Relaxed structures from a DFT study of the aqueous cleavage of the Si-F bond of Si(OSiH3)3-F (a cluster model of fluorinated SiO2) by water; 3 further explicit waters

They can include metastable forms and fragments. Learned potentials proposed many of the starting structures.

The reactants' complex (1 F, 17 H, 7 O and 4 Si atoms, singlet), relaxed in B3LYP-D4 in a continuum of water:
29
pbc="F F F"
Si -2.464 1.204 0.512
O -1.52 -0.12 0.799
Si -0.574 -0.983 1.772
O -0.087 -2.34 1.063
Si 1.165 -3.247 0.477
O 0.625 -0.13 2.416
Si 1.905 0.907 2.304
F -1.489 -1.443 3.015
O 1.305 -0.143 -0.68
O -1.17 1.47 -3.198
O 0.758 2.414 -1.482
O -0.752 -1.072 -2.237
H -3.132 1.01 -0.792
H -1.615 2.417 0.48
H -3.474 1.328 1.59
H 2.457 -2.644 0.877
H 1.042 -4.604 1.056
H 1.066 -3.322 -0.996
H 1.556 2.065 1.453
H 2.186 1.375 3.682
H 3.093 0.203 1.775
H 1.177 0.807 -0.926
H 2.21 -0.353 -0.953
H -2.074 1.757 -2.999
H -1.124 0.532 -2.883
H 0.014 2.182 -2.093
H 0.345 2.903 -0.755
H 0.014 -0.825 -1.662
H -1.442 -1.347 -1.615

The products' complex (1 F, 17 H, 7 O and 4 Si atoms, singlet), relaxed in B3LYP-D4 in a continuum of water:
29
pbc="F F F"
Si 0.12 -3.2 -0.665
O 0.28 -1.64 -1.176
Si 0.105 -0.062 -0.873
O -0.394 0.698 -2.211
Si -0.879 0.649 -3.787
O -1.039 0.158 0.285
Si -2.638 0.623 0.347
F 0.695 2.107 3.371
O 2.533 -1.045 1.797
O 1.53 0.497 -0.337
O 0.204 -0.183 2.853
O 1.619 2.826 0.893
H 1.298 -3.571 0.155
H -1.114 -3.333 0.146
H 0.042 -4.065 -1.862
H -0.928 -0.758 -4.25
H -2.224 1.261 -3.881
H 0.084 1.419 -4.605
H -3.425 -0.19 -0.609
H -2.751 2.058 0.001
H -3.094 0.387 1.733
H 1.067 -0.591 2.568
H 2.561 -1.984 1.557
H 1.564 1.402 0.098
H 2.339 -0.572 0.958
H -0.322 -0.142 2.027
H 0.478 1.111 3.167
H 1.271 2.665 1.798
H 1.016 3.476 0.501

An intermediate (1 F, 17 H, 7 O and 4 Si atoms, singlet), relaxed in B3LYP-D4 in a continuum of water:
29
pbc="F F F"
Si -2.642 0.056 -0.453
O -1.011 -0.237 -0.299
Si 0.187 0.746 0.323
O 0.637 0.535 1.896
Si 0.144 1.142 3.348
O 0.968 1.772 -0.707
Si 0.728 3.326 -1.205
F -0.97 1.956 0.749
O -0.419 -2.828 -1.253
O 1.481 -0.517 -0.108
O 1.476 -1.333 -2.609
O 1.234 -2.913 0.951
H -3.195 -1.148 -1.117
H -3.287 0.222 0.869
H -2.897 1.241 -1.303
H 0.373 2.605 3.42
H 0.956 0.47 4.39
H -1.291 0.852 3.586
H -0.591 3.478 -1.864
H 0.826 4.272 -0.068
H 1.799 3.63 -2.184
H -1.222 -3.297 -1.526
H -0.717 -1.949 -0.93
H 1.427 -1.392 0.389
H 1.563 -0.756 -1.083
H 2.284 -1.793 -2.885
H 0.831 -2.043 -2.391
H 0.569 -3.16 0.27
H 0.758 -2.937 1.796

An intermediate (1 F, 17 H, 7 O and 4 Si atoms, singlet), relaxed in B3LYP-D4 in a continuum of water:
29
pbc="F F F"
Si 1.152 -2.51 1.892
O -0.298 -1.752 1.712
Si -1.096 -0.76 0.676
O -1.343 -1.275 -0.873
Si -2.529 -2.045 -1.725
O 0.605 -0.148 -0.029
Si 1.066 -0.266 -1.652
F -2.625 -1.232 1.212
O -1.324 0.833 1.104
O 1.65 3.661 0.152
O -0.873 2.965 -0.597
O 2.066 1.327 1.4
H 0.961 -3.597 2.88
H 2.179 -1.567 2.394
H 1.603 -3.087 0.602
H -2.02 -2.21 -3.105
H -2.815 -3.375 -1.136
H -3.769 -1.233 -1.745
H 2.396 0.384 -1.689
H 1.189 -1.681 -2.049
H 0.132 0.472 -2.525
H 1.965 2.235 0.997
H -2.162 0.999 1.562
H 2.226 3.733 -0.625
H 0.749 3.455 -0.208
H -0.963 2.637 -1.504
H -1.043 2.182 -0.022
H 1.192 0.453 0.592
H 1.731 1.399 2.307

An intermediate (1 F, 17 H, 7 O and 4 Si atoms, singlet), relaxed in B3LYP-D4 in a continuum of water:
29
pbc="F F F"
Si 1.621 -0.581 2.11
O 0.835 -0.658 0.655
Si 0.228 0.728 -0.257
O 1.039 1.749 0.782
Si 1.247 3.371 0.954
O -1.373 0.348 0.093
Si -2.725 1.304 -0.054
F -0.32 2.118 -1.177
O -2.184 -2.335 0.102
O 0.968 -2.434 -2.601
O 0.28 -2.973 -0.2
O 0.922 0.113 -1.66
H 1.788 -1.995 2.535
H 2.968 0.027 2.005
H 0.829 0.123 3.146
H 1.922 3.959 -0.229
H 2.11 3.566 2.145
H -0.044 4.064 1.178
H -3.815 0.553 0.615
H -3.102 1.519 -1.47
H -2.542 2.603 0.63
H 1.036 -1.479 -2.343
H -1.941 -1.38 0.132
H 0.569 -2.046 0.176
H 1.868 -2.709 -2.836
H 0.546 -2.916 -1.189
H -0.738 -2.9 -0.151
H 0.775 0.688 -2.425
H -2.769 -2.426 -0.668
